Relaxed structures: Ti3MoC4

In Ti3MoC4, every Mo atom was replaced by Nb or W. Each began in the structure of Ti3MoC4, and the atoms and the lattice relaxed within its symmetry.

Ti3MoC4 (R-3m), relaxed in PBEsol (our DFT code):
{"group": "R-3m", "cell": {"a": 3.034, "c": 29.91}, "sites": [["C", "6c", 0, 0, 0.1246], ["C", "6c", 0, 0, 0.375], ["Mo", "3b", 0, 0, 0.5], ["Ti", "3a", 0, 0, 0], ["Ti", "6c", 0, 0, 0.2504]]}

Ti3MoC4 (R-3m), relaxed in optB88-vdW (VASP):
{"group": "R-3m", "cell": {"a": 3.063, "c": 30.199}, "sites": [["C", "6c", 0, 0, 0.1245], ["C", "6c", 0, 0, 0.375], ["Mo", "3b", 0, 0, 0.5], ["Ti", "3a", 0, 0, 0], ["Ti", "6c", 0, 0, 0.2504]]}

Ti3MoC4 (R-3m), relaxed in r2SCAN-L (VASP):
{"group": "R-3m", "cell": {"a": 3.061, "c": 30.175}, "sites": [["C", "6c", 0, 0, 0.1245], ["C", "6c", 0, 0, 0.375], ["Mo", "3b", 0, 0, 0.5], ["Ti", "3a", 0, 0, 0], ["Ti", "6c", 0, 0, 0.2504]]}

Ti3MoC4 (R-3m), relaxed in HSE12+SOC (our DFT code):
{"group": "R-3m", "cell": {"a": 3.033, "c": 29.894}, "sites": [["C", "6c", 0, 0, 0.1246], ["C", "6c", 0, 0, 0.375], ["Mo", "3b", 0, 0, 0.5], ["Ti", "3a", 0, 0, 0], ["Ti", "6c", 0, 0, 0.25]]}

Ti3NbC4 (R-3m), relaxed in PBEsol (our DFT code):
{"group": "R-3m", "cell": {"a": 3.07, "c": 29.969}, "sites": [["C", "6c", 0, 0, 0.1234], ["C", "6c", 0, 0, 0.3745], ["Nb", "3b", 0, 0, 0.5], ["Ti", "3a", 0, 0, 0], ["Ti", "6c", 0, 0, 0.2516]]}

Ti3NbC4 (R-3m), relaxed in optB88-vdW (VASP):
{"group": "R-3m", "cell": {"a": 3.098, "c": 30.258}, "sites": [["C", "6c", 0, 0, 0.1235], ["C", "6c", 0, 0, 0.3745], ["Nb", "3b", 0, 0, 0.5], ["Ti", "3a", 0, 0, 0], ["Ti", "6c", 0, 0, 0.2516]]}

Ti3NbC4 (R-3m), relaxed in r2SCAN-L (VASP):
{"group": "R-3m", "cell": {"a": 3.096, "c": 30.242}, "sites": [["C", "6c", 0, 0, 0.1235], ["C", "6c", 0, 0, 0.3745], ["Nb", "3b", 0, 0, 0.5], ["Ti", "3a", 0, 0, 0], ["Ti", "6c", 0, 0, 0.2516]]}

Ti3NbC4 (R-3m), relaxed in HSE06 (our DFT code):
{"group": "R-3m", "cell": {"a": 3.075, "c": 30.053}, "sites": [["C", "6c", 0, 0, 0.1235], ["C", "6c", 0, 0, 0.3746], ["Nb", "3b", 0, 0, 0.5], ["Ti", "3a", 0, 0, 0], ["Ti", "6c", 0, 0, 0.2515]]}

Ti3NbC4 (R-3m), relaxed in HSE12+SOC (our DFT code):
{"group": "R-3m", "cell": {"a": 3.07, "c": 30.022}, "sites": [["C", "6c", 0, 0, 0.1235], ["C", "6c", 0, 0, 0.3746], ["Nb", "3b", 0, 0, 0.5], ["Ti", "3a", 0, 0, 0], ["Ti", "6c", 0, 0, 0.2515]]}

Ti3WC4 (R-3m), relaxed in HSE12+SOC (our DFT code):
{"group": "R-3m", "cell": {"a": 3.038, "c": 29.894}, "sites": [["C", "6c", 0, 0, 0.1247], ["C", "6c", 0, 0, 0.375], ["Ti", "3a", 0, 0, 0], ["Ti", "6c", 0, 0, 0.2503], ["W", "3b", 0, 0, 0.5]]}
